Relaxed structures from a DFT study of an adlayer of CH3C on Si-terminated IrSi(011) (axes b < a < c)

They can include metastable forms and reference structures, such as a clean host or a free molecule. Learned potentials proposed many of the starting structures, and made any amorphous part.

A slab (C12H18Ir48Si48), relaxed in rev-vdW-DF2 with the first 48 atoms held:
126
Lattice="13.176 0 0 -5.5698 11.9409 0 0 0 25" pbc="T T F"
Si 6.923 2.416 6
Si -0.296 2.818 6
Si 2.237 5.401 6
Si 8.194 5.803 6
Si -2.449 8.386 6
Si 3.507 8.788 6
Si 6.04 11.371 6
Si -1.179 11.774 6
Ir 0.398 0.6 6.788
Ir 4.62 2.107 6.788
Ir 8.888 3.585 6.788
Ir -0.066 5.092 6.788
Ir 4.201 6.571 6.788
Ir 8.423 8.078 6.788
Ir -0.485 9.556 6.788
Ir 3.737 11.063 6.788
Ir 6.696 0.194 7.05
Ir 10.963 1.672 7.05
Ir 2.009 3.179 7.05
Ir 6.277 4.657 7.05
Ir -2.677 6.164 7.05
Ir 1.59 7.643 7.05
Ir 5.812 9.15 7.05
Ir -3.096 10.628 7.05
Si 2.703 0.961 7.837
Si 8.66 1.364 7.837
Si 11.193 3.947 7.837
Si 3.973 4.349 7.837
Si 6.506 6.932 7.837
Si -0.713 7.334 7.837
Si 1.82 9.917 7.837
Si 7.777 10.319 7.837
Si 12.434 0.724 8.916
Si 5.215 1.126 8.916
Si 7.747 3.709 8.916
Si 0.528 4.111 8.916
Si 3.061 6.694 8.916
Si 9.018 7.096 8.916
Si -1.625 9.68 8.916
Si 4.331 10.082 8.916
Ir 10.131 0.415 9.704
Ir 1.222 1.894 9.704
Ir 5.444 3.401 9.704
Ir 9.712 4.879 9.704
Ir 0.758 6.386 9.704
Ir 5.025 7.864 9.704
Ir -3.929 9.371 9.704
Ir 0.339 10.849 9.704
Ir 7.524 1.476 9.919
Ir 11.774 2.96 9.931
Ir 2.83 4.475 9.922
Ir 7.115 5.961 9.933
Ir -1.854 7.466 9.93
Ir 2.426 8.934 9.918
Ir 6.641 10.466 9.944
Ir -2.245 11.936 9.962
Si 3.475 2.291 10.741
Si -1.185 5.245 10.709
Si 4.806 5.632 10.694
Si 7.305 8.253 10.7
Si 0.155 8.588 10.706
Si 2.629 11.213 10.711
Si -4.523 11.594 10.726
Si 9.449 2.643 10.812
Si 6.031 2.31 11.734
Si 0.01 2.003 11.834
Si 1.342 5.355 11.815
Si -3.296 8.41 11.82
Si -0.777 10.898 11.844
Si 5.141 11.363 11.803
Si 8.579 4.995 11.866
Si 3.884 7.977 11.877
Ir 6.274 4.667 12.45
Ir 1.557 7.654 12.534
Ir 6.808 0.15 12.608
Ir 10.817 1.761 12.577
Ir 2.108 3.153 12.585
Ir -2.601 6.152 12.601
Ir 5.902 9.157 12.621
Ir -3.121 10.719 12.65
Ir 4.115 1.119 12.701
Ir -0.583 4.205 12.715
Ir 3.61 5.669 12.741
Ir 7.953 7.225 12.69
Ir 3.249 10.159 12.71
Ir 7.382 11.701 12.719
Ir -1.048 8.675 12.756
Ir 8.129 2.775 13.139
Si 5.607 6.865 13.356
Si 10.261 3.913 13.517
Si 0.938 9.823 13.47
Si 1.583 1.071 13.65
Si 8.349 9.375 13.643
Si 9.275 0.346 13.677
Si -0.099 6.349 13.691
Si 4.856 3.065 13.863
C 3.295 4.017 14.1
C -1.677 7.15 14.193
C 6.816 10.168 14.217
C 2.946 0.029 14.259
C 7.724 1.039 14.33
C 6.591 3.65 14.29
H 1.806 5.089 15.28
C 2.696 4.448 15.411
H 7.777 5.103 15.382
H -3.225 8.104 15.356
H -1.112 10.925 15.381
H 5.264 11.136 15.367
C 6.94 4.402 15.548
C -2.313 7.491 15.493
C 6.183 10.533 15.509
C -2.025 11.523 15.543
C 7.12 0.939 15.691
H 6.103 1.361 15.735
H 6.075 4.985 15.918
H 2.375 3.561 15.989
H 3.428 5.002 16.025
H -2.621 6.572 16.027
H 1.487 11.822 16.003
H -1.615 8.048 16.141
H 5.885 9.623 16.063
H -2.742 10.888 16.096
H 6.877 11.114 16.139
H 3.798 0.443 16.186
H 7.745 1.47 16.431
H 7.235 3.707 16.353

A slab (C12H18Ir48Si48), relaxed in rev-vdW-DF2 with the first 48 atoms held:
126
Lattice="13.176 0 0 -5.5698 11.9409 0 0 0 25" pbc="T T F"
Si 6.923 2.416 6
Si -0.296 2.818 6
Si 2.237 5.401 6
Si 8.194 5.803 6
Si -2.449 8.386 6
Si 3.507 8.788 6
Si 6.04 11.371 6
Si -1.179 11.774 6
Ir 0.398 0.6 6.788
Ir 4.62 2.107 6.788
Ir 8.888 3.585 6.788
Ir -0.066 5.092 6.788
Ir 4.201 6.571 6.788
Ir 8.423 8.078 6.788
Ir -0.485 9.556 6.788
Ir 3.737 11.063 6.788
Ir 6.696 0.194 7.05
Ir 10.963 1.672 7.05
Ir 2.009 3.179 7.05
Ir 6.277 4.657 7.05
Ir -2.677 6.164 7.05
Ir 1.59 7.643 7.05
Ir 5.812 9.15 7.05
Ir -3.096 10.628 7.05
Si 2.703 0.961 7.837
Si 8.66 1.364 7.837
Si 11.193 3.947 7.837
Si 3.973 4.349 7.837
Si 6.506 6.932 7.837
Si -0.713 7.334 7.837
Si 1.82 9.917 7.837
Si 7.777 10.319 7.837
Si 12.434 0.724 8.916
Si 5.215 1.126 8.916
Si 7.747 3.709 8.916
Si 0.528 4.111 8.916
Si 3.061 6.694 8.916
Si 9.018 7.096 8.916
Si -1.625 9.68 8.916
Si 4.331 10.082 8.916
Ir 10.131 0.415 9.704
Ir 1.222 1.894 9.704
Ir 5.444 3.401 9.704
Ir 9.712 4.879 9.704
Ir 0.758 6.386 9.704
Ir 5.025 7.864 9.704
Ir -3.929 9.371 9.704
Ir 0.339 10.849 9.704
Ir 7.525 1.488 9.904
Ir 11.783 2.966 9.936
Ir 2.835 4.478 9.924
Ir -1.851 7.475 9.941
Ir 2.433 8.939 9.941
Ir 6.632 10.466 9.946
Ir 7.117 5.965 9.953
Ir -2.252 11.934 9.962
Si 3.478 2.293 10.746
Si -1.181 5.259 10.709
Si 4.826 5.614 10.716
Si 7.304 8.26 10.715
Si 0.165 8.593 10.713
Si 2.605 11.227 10.7
Si -4.534 11.593 10.726
Si 9.452 2.65 10.77
Si 6.062 2.334 11.741
Si 0.027 2.016 11.838
Si 1.396 5.392 11.818
Si -3.312 8.415 11.821
Si -0.826 10.87 11.796
Si 8.599 5.017 11.882
Si 3.928 7.983 11.861
Si 5.102 11.351 11.859
Ir 6.746 0.125 12.503
Ir 10.824 1.768 12.54
Ir 6.319 4.646 12.545
Ir 2.141 3.17 12.6
Ir -2.567 6.185 12.628
Ir 1.596 7.69 12.618
Ir 5.913 9.167 12.643
Ir 4.116 1.094 12.689
Ir -0.541 4.221 12.704
Ir 7.959 7.228 12.708
Ir -1.056 8.674 12.735
Ir 3.186 10.132 12.742
Ir -3.138 10.723 12.654
Ir 7.371 11.717 12.717
Ir 3.662 5.673 12.761
Ir 8.265 2.811 13.111
Si 8.95 0.495 13.435
Si 5.636 6.872 13.392
Si 10.328 3.955 13.476
Si 1.572 1.089 13.647
Si -0.113 6.37 13.66
Si 8.345 9.381 13.667
Si 0.72 10.015 13.691
Si 4.932 2.977 13.904
C 3.383 3.986 14.095
C 2.934 0.043 14.25
C -1.637 7.186 14.238
C 2.088 8.927 14.234
C 6.815 10.187 14.23
C 6.688 3.527 14.329
H 1.921 5.11 15.265
H 3.672 7.955 15.322
H 5.222 11.159 15.307
C 2.789 4.44 15.406
H -3.201 8.138 15.38
H -1.125 10.979 15.419
H 7.881 4.924 15.491
C -2.281 7.539 15.528
C 2.73 8.501 15.505
C 6.153 10.596 15.496
C 7.051 4.209 15.624
C -2.047 11.575 15.552
H 2.432 3.566 15.982
H 6.19 4.765 16.04
H 3.536 4.968 16.025
H -2.576 6.626 16.079
H 2.059 7.824 16.067
H 2.949 9.371 16.146
H 5.883 9.702 16.09
H -2.764 10.951 16.115
H 6.824 11.223 16.107
H 3.77 0.515 16.17
H -1.592 8.119 16.166
H 7.359 3.464 16.378

A slab (C12H18Ir48Si48), relaxed in rev-vdW-DF2 with the first 48 atoms held:
126
Lattice="13.176 0 0 -5.5698 11.9409 0 0 0 25" pbc="T T F"
Si 6.923 2.416 6
Si -0.296 2.818 6
Si 2.237 5.401 6
Si 8.194 5.803 6
Si -2.449 8.386 6
Si 3.507 8.788 6
Si 6.04 11.371 6
Si -1.179 11.774 6
Ir 0.398 0.6 6.788
Ir 4.62 2.107 6.788
Ir 8.888 3.585 6.788
Ir -0.066 5.092 6.788
Ir 4.201 6.571 6.788
Ir 8.423 8.078 6.788
Ir -0.485 9.556 6.788
Ir 3.737 11.063 6.788
Ir 6.696 0.194 7.05
Ir 10.963 1.672 7.05
Ir 2.009 3.179 7.05
Ir 6.277 4.657 7.05
Ir -2.677 6.164 7.05
Ir 1.59 7.643 7.05
Ir 5.812 9.15 7.05
Ir -3.096 10.628 7.05
Si 2.703 0.961 7.837
Si 8.66 1.364 7.837
Si 11.193 3.947 7.837
Si 3.973 4.349 7.837
Si 6.506 6.932 7.837
Si -0.713 7.334 7.837
Si 1.82 9.917 7.837
Si 7.777 10.319 7.837
Si 12.434 0.724 8.916
Si 5.215 1.126 8.916
Si 7.747 3.709 8.916
Si 0.528 4.111 8.916
Si 3.061 6.694 8.916
Si 9.018 7.096 8.916
Si -1.625 9.68 8.916
Si 4.331 10.082 8.916
Ir 10.131 0.415 9.704
Ir 1.222 1.894 9.704
Ir 5.444 3.401 9.704
Ir 9.712 4.879 9.704
Ir 0.758 6.386 9.704
Ir 5.025 7.864 9.704
Ir -3.929 9.371 9.704
Ir 0.339 10.849 9.704
Ir 7.526 1.488 9.924
Ir 11.782 2.965 9.935
Ir 2.831 4.474 9.926
Ir 7.118 5.961 9.931
Ir -1.85 7.471 9.946
Ir 2.432 8.936 9.939
Ir 6.634 10.453 9.931
Ir -2.256 11.937 9.931
Si 3.49 2.276 10.744
Si -1.181 5.249 10.713
Si 4.818 5.624 10.692
Si 7.306 8.246 10.709
Si 0.162 8.597 10.72
Si 2.605 11.233 10.707
Si -4.543 11.596 10.704
Si 9.459 2.644 10.805
Si 6.049 2.354 11.742
Si 1.379 5.382 11.827
Si 3.914 7.949 11.843
Si -3.329 8.373 11.808
Si -0.841 10.936 11.826
Si 5.13 11.329 11.804
Si 0.034 1.999 11.885
Si 8.596 5.006 11.868
Ir 6.306 4.689 12.478
Ir -3.165 10.697 12.535
Ir 6.778 0.148 12.6
Ir 10.808 1.737 12.565
Ir 2.121 3.163 12.604
Ir -2.585 6.157 12.634
Ir 1.576 7.696 12.631
Ir 5.908 9.143 12.616
Ir 4.153 1.192 12.721
Ir -0.564 4.212 12.713
Ir 3.649 5.68 12.744
Ir 7.955 7.219 12.709
Ir -1.083 8.691 12.724
Ir 3.205 10.103 12.695
Ir 7.366 11.686 12.726
Ir 8.133 2.759 13.142
Si 1.788 0.914 13.429
Si 5.618 6.875 13.389
Si 10.265 3.897 13.493
Si 9.252 0.311 13.66
Si -0.125 6.358 13.657
Si 8.378 9.376 13.67
Si 0.703 9.996 13.662
Si 4.858 3.123 13.88
C 3.283 4.062 14.117
C -1.653 7.171 14.225
C 2.078 8.951 14.233
C 6.811 10.151 14.203
C 7.712 1.013 14.326
C 6.612 3.659 14.308
H 1.748 5.085 15.276
H 3.67 7.977 15.307
C 2.65 4.463 15.421
H 7.827 5.077 15.412
H -3.194 8.142 15.386
H 5.251 11.096 15.363
C -2.279 7.534 15.522
C 2.738 8.538 15.499
C 6.185 10.516 15.5
C 6.977 4.392 15.571
C 7.121 0.93 15.696
H 6.104 1.354 15.745
H 6.124 4.989 15.948
H 2.338 3.567 15.987
H 1.487 11.817 16.022
H 3.361 5.028 16.051
H -2.576 6.623 16.074
H 2.07 7.877 16.081
H 2.98 9.414 16.125
H 5.92 9.604 16.066
H 6.875 11.117 16.115
H -1.578 8.107 16.153
H 7.755 1.463 16.426
H 7.258 3.682 16.369

A slab (C16H24Ir48Si48), relaxed in rev-vdW-DF2 with the first 48 atoms held:
136
Lattice="13.176 0 0 -5.5698 11.9409 0 0 0 25" pbc="T T F"
Si 6.923 2.416 6
Si -0.296 2.818 6
Si 2.237 5.401 6
Si 8.194 5.803 6
Si -2.449 8.386 6
Si 3.507 8.788 6
Si 6.04 11.371 6
Si -1.179 11.774 6
Ir 0.398 0.6 6.788
Ir 4.62 2.107 6.788
Ir 8.888 3.585 6.788
Ir -0.066 5.092 6.788
Ir 4.201 6.571 6.788
Ir 8.423 8.078 6.788
Ir -0.485 9.556 6.788
Ir 3.737 11.063 6.788
Ir 6.696 0.194 7.05
Ir 10.963 1.672 7.05
Ir 2.009 3.179 7.05
Ir 6.277 4.657 7.05
Ir -2.677 6.164 7.05
Ir 1.59 7.643 7.05
Ir 5.812 9.15 7.05
Ir -3.096 10.628 7.05
Si 2.703 0.961 7.837
Si 8.66 1.364 7.837
Si 11.193 3.947 7.837
Si 3.973 4.349 7.837
Si 6.506 6.932 7.837
Si -0.713 7.334 7.837
Si 1.82 9.917 7.837
Si 7.777 10.319 7.837
Si 12.434 0.724 8.916
Si 5.215 1.126 8.916
Si 7.747 3.709 8.916
Si 0.528 4.111 8.916
Si 3.061 6.694 8.916
Si 9.018 7.096 8.916
Si -1.625 9.68 8.916
Si 4.331 10.082 8.916
Ir 10.131 0.415 9.704
Ir 1.222 1.894 9.704
Ir 5.444 3.401 9.704
Ir 9.712 4.879 9.704
Ir 0.758 6.386 9.704
Ir 5.025 7.864 9.704
Ir -3.929 9.371 9.704
Ir 0.339 10.849 9.704
Ir 7.527 1.484 9.932
Ir 2.821 4.469 9.918
Ir 7.111 5.956 9.929
Ir -1.856 7.471 9.947
Ir 2.431 8.93 9.934
Ir 6.634 10.456 9.94
Ir 11.778 2.961 9.953
Ir -2.252 11.926 9.956
Si 3.473 2.284 10.727
Si -1.211 5.263 10.713
Si 4.803 5.623 10.677
Si 7.299 8.248 10.699
Si 0.168 8.583 10.708
Si 2.606 11.229 10.708
Si -4.528 11.581 10.715
Si 9.453 2.646 10.828
Si 5.979 2.268 11.718
Si 0.028 1.943 11.802
Si 8.552 4.974 11.83
Si 1.324 5.321 11.811
Si 3.9 7.918 11.842
Si -3.338 8.378 11.81
Si -0.82 10.857 11.804
Si 5.118 11.321 11.804
Ir 6.254 4.625 12.421
Ir 6.772 0.103 12.602
Ir 10.826 1.729 12.639
Ir 2.103 3.112 12.574
Ir -2.62 6.123 12.642
Ir 1.562 7.632 12.609
Ir 5.893 9.118 12.622
Ir -3.138 10.68 12.649
Ir 4.085 1.078 12.685
Ir -0.622 4.117 12.694
Ir 3.61 5.625 12.723
Ir 7.931 7.191 12.685
Ir -1.082 8.621 12.713
Ir 3.196 10.069 12.688
Ir 7.374 11.656 12.704
Ir 8.106 2.729 13.099
Si 5.591 6.825 13.368
Si 9.217 0.285 13.639
Si 1.578 1.025 13.636
Si -0.152 6.284 13.65
Si 10.034 4.029 13.716
Si 8.333 9.337 13.655
Si 0.706 9.935 13.663
Si 4.829 3.028 13.855
C 3.264 3.977 14.1
C 11.435 3.001 14.236
C -1.662 7.111 14.241
C 2.08 8.882 14.22
C 6.798 10.143 14.217
C 7.717 1.02 14.332
C 6.566 3.622 14.264
C -2.629 11.935 14.261
H 1.748 5.026 15.26
H 3.668 7.899 15.296
H -0.221 1.945 15.352
C 2.649 4.402 15.405
H 7.712 5.108 15.364
H -3.181 8.113 15.399
H -1.139 10.896 15.425
H 5.217 11.068 15.361
C -1.126 2.561 15.516
C 6.892 4.385 15.522
C -2.277 7.491 15.539
C 2.732 8.455 15.486
C 6.155 10.495 15.508
C -2.058 11.499 15.56
C 7.125 0.937 15.7
H 6.106 1.357 15.745
H 6.012 4.951 15.883
H 2.338 3.514 15.987
H 3.365 4.973 16.022
H 1.499 11.826 16.033
H 11.339 1.945 16.097
H -0.839 3.43 16.134
H -2.588 6.59 16.1
H 2.062 7.785 16.056
H 2.966 9.325 16.124
H 5.887 9.58 16.069
H -2.782 10.87 16.11
H 6.832 11.1 16.136
H 3.762 0.426 16.197
H -1.564 8.055 16.166
H 7.195 3.7 16.333
H 7.751 1.483 16.428

A slab (C16H24Ir48Si48), relaxed in rev-vdW-DF2 with the first 48 atoms held:
136
Lattice="13.176 0 0 -5.5698 11.9409 0 0 0 25" pbc="T T F"
Si 6.923 2.416 6
Si -0.296 2.818 6
Si 2.237 5.401 6
Si 8.194 5.803 6
Si -2.449 8.386 6
Si 3.507 8.788 6
Si 6.04 11.371 6
Si -1.179 11.774 6
Ir 0.398 0.6 6.788
Ir 4.62 2.107 6.788
Ir 8.888 3.585 6.788
Ir -0.066 5.092 6.788
Ir 4.201 6.571 6.788
Ir 8.423 8.078 6.788
Ir -0.485 9.556 6.788
Ir 3.737 11.063 6.788
Ir 6.696 0.194 7.05
Ir 10.963 1.672 7.05
Ir 2.009 3.179 7.05
Ir 6.277 4.657 7.05
Ir -2.677 6.164 7.05
Ir 1.59 7.643 7.05
Ir 5.812 9.15 7.05
Ir -3.096 10.628 7.05
Si 2.703 0.961 7.837
Si 8.66 1.364 7.837
Si 11.193 3.947 7.837
Si 3.973 4.349 7.837
Si 6.506 6.932 7.837
Si -0.713 7.334 7.837
Si 1.82 9.917 7.837
Si 7.777 10.319 7.837
Si 12.434 0.724 8.916
Si 5.215 1.126 8.916
Si 7.747 3.709 8.916
Si 0.528 4.111 8.916
Si 3.061 6.694 8.916
Si 9.018 7.096 8.916
Si -1.625 9.68 8.916
Si 4.331 10.082 8.916
Ir 10.131 0.415 9.704
Ir 1.222 1.894 9.704
Ir 5.444 3.401 9.704
Ir 9.712 4.879 9.704
Ir 0.758 6.386 9.704
Ir 5.025 7.864 9.704
Ir -3.929 9.371 9.704
Ir 0.339 10.849 9.704
Ir 7.523 1.523 9.937
Ir 2.833 4.492 9.897
Ir 7.089 5.914 9.921
Ir -1.861 7.484 9.902
Ir 6.639 10.467 9.912
Ir -2.281 11.88 9.918
Ir 11.779 2.93 9.965
Ir 2.404 8.892 9.968
Si 3.516 2.272 10.607
Si -1.19 5.273 10.62
Si 7.317 8.242 10.607
Si 0.118 8.602 10.697
Si 2.631 11.236 10.655
Si 9.518 2.595 10.81
Si 4.801 5.587 10.819
Si -4.557 11.561 10.792
Si 8.515 4.882 11.847
Si 1.456 5.45 11.792
Si -0.857 10.871 11.847
Si 5.208 11.383 11.831
Si 0.017 1.957 11.875
Si 5.996 2.467 11.925
Si 3.873 7.907 11.853
Si -3.363 8.482 11.894
Ir 2.046 3.208 12.345
Ir 5.87 9.15 12.371
Ir 6.723 0.139 12.468
Ir -2.629 6.214 12.463
Ir 4.089 1.183 12.554
Ir -0.58 4.205 12.578
Ir 6.191 4.735 12.592
Ir 7.927 7.148 12.55
Ir 3.198 10.118 12.615
Ir -3.156 10.72 12.619
Ir -0.988 8.648 12.8
Ir 10.897 1.644 12.864
Ir 8.335 2.667 12.908
Ir 7.506 11.738 12.933
Ir 1.651 7.555 12.988
Ir 3.769 5.817 13.266
Si 10.387 4.114 13.426
Si 0.921 9.892 13.45
Si 1.863 1.063 13.57
Si -0.275 6.277 13.65
Si 5.774 7.029 13.644
Si 9.161 0.192 13.72
Si 3.798 2.983 14.016
Si 7.659 8.959 13.988
C 7.569 1.051 14.14
C -1.786 7.152 14.171
C -4.447 10.437 14.225
C 4.946 4.398 14.313
C 9.855 2.746 14.428
C 2.592 6.718 14.486
C 2.083 2.573 14.617
C 5.983 8.558 14.666
H 5.809 1.649 15.22
H -3.406 8.035 15.281
C 6.789 1.178 15.407
H 0.097 2.976 15.383
C -2.489 7.445 15.449
H 4.059 9.201 15.435
C 1.155 3.163 15.635
H 1.288 4.252 15.732
C 5.514 4.65 15.697
C 5.13 9.245 15.688
C -4.164 10.876 15.652
H -3.659 11.855 15.729
H 6.58 0.176 15.83
H 5.945 5.662 15.81
H 5.393 10.313 15.782
C 9.851 2.413 15.883
H 6.327 3.937 15.918
C 2.433 6.941 15.939
H -2.795 6.509 15.953
H 9.511 1.387 16.102
H -1.833 8.008 16.136
H -3.496 10.145 16.141
H 7.318 1.767 16.173
H 2.191 7.992 16.167
H 10.877 2.502 16.277
H 1.572 6.339 16.284
H -5.088 10.93 16.257
H 9.213 3.118 16.444
H 4.745 4.528 16.483
H 3.321 6.621 16.508
H 1.351 2.713 16.626
H 5.27 8.774 16.678

A slab (C16H24Ir48Si48), relaxed in rev-vdW-DF2 with the first 48 atoms held:
136
Lattice="13.176 0 0 -5.5698 11.9409 0 0 0 25" pbc="T T F"
Si 6.923 2.416 6
Si -0.296 2.818 6
Si 2.237 5.401 6
Si 8.194 5.803 6
Si -2.449 8.386 6
Si 3.507 8.788 6
Si 6.04 11.371 6
Si -1.179 11.774 6
Ir 0.398 0.6 6.788
Ir 4.62 2.107 6.788
Ir 8.888 3.585 6.788
Ir -0.066 5.092 6.788
Ir 4.201 6.571 6.788
Ir 8.423 8.078 6.788
Ir -0.485 9.556 6.788
Ir 3.737 11.063 6.788
Ir 6.696 0.194 7.05
Ir 10.963 1.672 7.05
Ir 2.009 3.179 7.05
Ir 6.277 4.657 7.05
Ir -2.677 6.164 7.05
Ir 1.59 7.643 7.05
Ir 5.812 9.15 7.05
Ir -3.096 10.628 7.05
Si 2.703 0.961 7.837
Si 8.66 1.364 7.837
Si 11.193 3.947 7.837
Si 3.973 4.349 7.837
Si 6.506 6.932 7.837
Si -0.713 7.334 7.837
Si 1.82 9.917 7.837
Si 7.777 10.319 7.837
Si 12.434 0.724 8.916
Si 5.215 1.126 8.916
Si 7.747 3.709 8.916
Si 0.528 4.111 8.916
Si 3.061 6.694 8.916
Si 9.018 7.096 8.916
Si -1.625 9.68 8.916
Si 4.331 10.082 8.916
Ir 10.131 0.415 9.704
Ir 1.222 1.894 9.704
Ir 5.444 3.401 9.704
Ir 9.712 4.879 9.704
Ir 0.758 6.386 9.704
Ir 5.025 7.864 9.704
Ir -3.929 9.371 9.704
Ir 0.339 10.849 9.704
Ir 7.508 1.494 9.937
Ir -1.379 2.958 9.937
Ir 2.822 4.479 9.937
Ir 7.111 5.943 9.937
Ir -1.864 7.464 9.937
Ir 2.424 8.928 9.937
Ir 6.625 10.449 9.937
Ir -2.262 11.914 9.937
Si 3.472 2.277 10.71
Si 9.527 2.617 10.709
Si -1.214 5.262 10.709
Si 4.84 5.602 10.709
Si 7.276 8.247 10.71
Si 0.154 8.588 10.709
Si 2.589 11.232 10.709
Si -4.533 11.573 10.709
Si 0.043 1.93 11.802
Si 5.976 2.348 11.802
Si 8.533 4.915 11.802
Si 1.289 5.333 11.802
Si 3.846 7.9 11.802
Si -3.397 8.318 11.802
Si -0.84 10.886 11.802
Si 5.092 11.303 11.802
Ir 6.737 0.133 12.623
Ir 10.891 1.684 12.622
Ir 2.05 3.119 12.623
Ir 6.204 4.669 12.623
Ir -2.636 6.104 12.623
Ir 1.518 7.654 12.622
Ir 5.853 9.089 12.622
Ir -3.169 10.639 12.623
Ir 4.052 1.131 12.694
Ir 8.243 2.658 12.694
Ir -0.634 4.117 12.694
Ir 3.557 5.643 12.694
Ir 7.856 7.102 12.694
Ir -1.13 8.629 12.695
Ir 3.169 10.087 12.694
Ir 7.36 11.614 12.694
Si 9.189 0.32 13.645
Si 1.533 1 13.646
Si 4.503 3.305 13.645
Si 10.023 3.985 13.646
Si -0.184 6.29 13.645
Si 5.336 6.971 13.646
Si 8.306 9.275 13.645
Si 0.65 9.956 13.646
C 7.67 1.135 14.22
C 11.404 2.952 14.219
C 2.983 4.12 14.22
C 6.717 5.938 14.22
C -1.703 7.105 14.22
C 2.031 8.922 14.219
C 6.786 10.09 14.22
C -2.656 11.908 14.22
H -0.225 1.98 15.37
H 6.131 2.116 15.374
H 8.262 4.965 15.372
H 1.444 5.099 15.376
H 3.577 7.951 15.37
H -3.242 8.084 15.377
H -1.109 10.936 15.371
H 5.247 11.069 15.375
C 7.052 1.517 15.516
C -1.16 2.556 15.514
C 2.366 4.502 15.517
C 7.328 5.542 15.515
C -2.321 7.486 15.517
C 2.642 8.526 15.514
C 6.169 10.473 15.516
C -2.045 11.511 15.515
H 3.759 0.456 16.129
H 6.767 0.618 16.093
H 11.326 1.912 16.091
H 7.754 2.11 16.128
H -0.926 3.442 16.128
H 2.083 3.602 16.094
H 6.638 4.899 16.092
H 3.068 5.095 16.128
H 7.564 6.428 16.128
H -2.605 6.586 16.093
H 1.953 7.882 16.09
H -1.619 8.077 16.129
H 2.877 9.412 16.128
H 5.886 9.573 16.094
H -2.734 10.866 16.09
H 6.87 11.066 16.127

A slab (C16H24Ir48Si48), relaxed in rev-vdW-DF2 with the first 48 atoms held:
136
Lattice="13.176 0 0 -5.5698 11.9409 0 0 0 25" pbc="T T F"
Si 6.923 2.416 6
Si -0.296 2.818 6
Si 2.237 5.401 6
Si 8.194 5.803 6
Si -2.449 8.386 6
Si 3.507 8.788 6
Si 6.04 11.371 6
Si -1.179 11.774 6
Ir 0.398 0.6 6.788
Ir 4.62 2.107 6.788
Ir 8.888 3.585 6.788
Ir -0.066 5.092 6.788
Ir 4.201 6.571 6.788
Ir 8.423 8.078 6.788
Ir -0.485 9.556 6.788
Ir 3.737 11.063 6.788
Ir 6.696 0.194 7.05
Ir 10.963 1.672 7.05
Ir 2.009 3.179 7.05
Ir 6.277 4.657 7.05
Ir -2.677 6.164 7.05
Ir 1.59 7.643 7.05
Ir 5.812 9.15 7.05
Ir -3.096 10.628 7.05
Si 2.703 0.961 7.837
Si 8.66 1.364 7.837
Si 11.193 3.947 7.837
Si 3.973 4.349 7.837
Si 6.506 6.932 7.837
Si -0.713 7.334 7.837
Si 1.82 9.917 7.837
Si 7.777 10.319 7.837
Si 12.434 0.724 8.916
Si 5.215 1.126 8.916
Si 7.747 3.709 8.916
Si 0.528 4.111 8.916
Si 3.061 6.694 8.916
Si 9.018 7.096 8.916
Si -1.625 9.68 8.916
Si 4.331 10.082 8.916
Ir 10.131 0.415 9.704
Ir 1.222 1.894 9.704
Ir 5.444 3.401 9.704
Ir 9.712 4.879 9.704
Ir 0.758 6.386 9.704
Ir 5.025 7.864 9.704
Ir -3.929 9.371 9.704
Ir 0.339 10.849 9.704
Ir 7.523 1.476 9.92
Ir 2.833 4.474 9.927
Ir 7.1 5.956 9.937
Ir -1.862 7.452 9.921
Ir 6.644 10.465 9.946
Ir 11.78 2.958 9.957
Ir 2.41 8.915 9.975
Ir -2.243 11.927 9.96
Si 3.483 2.287 10.72
Si -1.195 5.259 10.697
Si 7.309 8.251 10.694
Si 0.12 8.594 10.687
Si 2.625 11.223 10.71
Si -4.512 11.58 10.719
Si 9.441 2.65 10.824
Si 4.757 5.649 10.755
Si 5.99 2.288 11.718
Si 0.046 1.943 11.802
Si 8.531 4.979 11.815
Si 1.353 5.334 11.794
Si 3.911 7.991 11.846
Si -3.253 8.405 11.817
Si 5.159 11.375 11.805
Si -0.755 10.867 11.851
Ir 6.213 4.657 12.423
Ir 6.813 0.165 12.613
Ir 10.842 1.771 12.635
Ir 2.113 3.123 12.553
Ir -2.622 6.122 12.587
Ir 5.917 9.155 12.628
Ir 4.1 1.084 12.681
Ir -0.617 4.112 12.689
Ir 7.966 7.215 12.677
Ir 3.25 10.151 12.699
Ir -3.084 10.681 12.658
Ir 7.411 11.667 12.718
Ir -0.957 8.627 12.806
Ir 1.647 7.545 12.881
Ir 8.101 2.791 13.12
Ir 3.635 5.686 13.157
Si 5.68 6.879 13.378
Si 0.955 9.864 13.486
Si 9.236 0.35 13.642
Si 1.626 1.03 13.639
Si 8.363 9.357 13.646
Si 10.044 4.055 13.709
Si -0.241 6.222 13.689
Si 4.821 3.028 13.867
C 11.434 3.015 14.242
C 3.233 3.894 14.239
C -1.727 7.104 14.235
C 6.843 10.168 14.236
C 6.548 3.648 14.271
C -2.586 11.937 14.274
C 7.747 1.086 14.355
C 2.655 6.829 14.358
H -0.241 1.922 15.346
H 7.663 5.154 15.376
H -3.259 8.137 15.36
H -1.064 10.912 15.4
H 5.282 11.109 15.396
C -1.131 2.558 15.516
C 6.858 4.416 15.531
C -2.378 7.483 15.516
C 6.211 10.521 15.533
C 2.549 3.891 15.581
H 1.58 4.42 15.553
C -1.987 11.498 15.56
C 7.131 0.971 15.708
H 6.105 1.372 15.746
C 2.817 7.292 15.749
H 3.446 8.203 15.691
H 2.349 2.858 15.921
H 5.965 4.96 15.893
H 1.515 11.851 16.018
H 11.321 1.955 16.095
H -0.826 3.417 16.139
H -2.737 6.585 16.052
H 5.937 9.608 16.095
H -2.696 10.854 16.113
H 3.826 0.422 16.202
H 1.856 7.591 16.197
H -1.673 8.019 16.174
H 6.902 11.112 16.16
H 7.175 3.733 16.338
H 3.181 4.366 16.354
H 3.33 6.557 16.387
H 7.737 1.512 16.457
